Relaxed surfaces of MgS2 (Pa-3)

Miller indices refer to the conventional cell with roughly a = 6.1 Å. A slab's termination, or an adsorbate's site, needn't be the most stable one. Unless it was free, the lattice is the bulk crystal's, which may come from another functional.

A (100) slab (8 Mg and 16 S atoms), relaxed in r2SCAN:
24
Lattice="6.1067 0 0 0 6.1067 0 0 0 24.688" pbc="T T F"
S 2.431 0.694 7.086
S 0.622 3.747 7.086
Mg 2.946 3.051 7.899
Mg 0.107 6.105 7.899
S 5.5 2.482 8.241
S 3.66 5.535 8.241
S 2.435 2.408 10.256
S 0.619 5.462 10.256
Mg 6.067 3.006 10.762
Mg 3.093 6.06 10.762
S 5.511 0.572 11.447
S 3.649 3.625 11.447
S 2.458 0.572 13.241
S 0.596 3.625 13.241
Mg 3.013 3.006 13.926
Mg 0.04 6.06 13.926
S 5.488 2.408 14.432
S 3.672 5.462 14.432
S 2.447 2.482 16.447
S 0.606 5.535 16.447
Mg 5.999 3.051 16.789
Mg 3.161 6.105 16.789
S 5.484 0.694 17.602
S 3.676 3.747 17.602
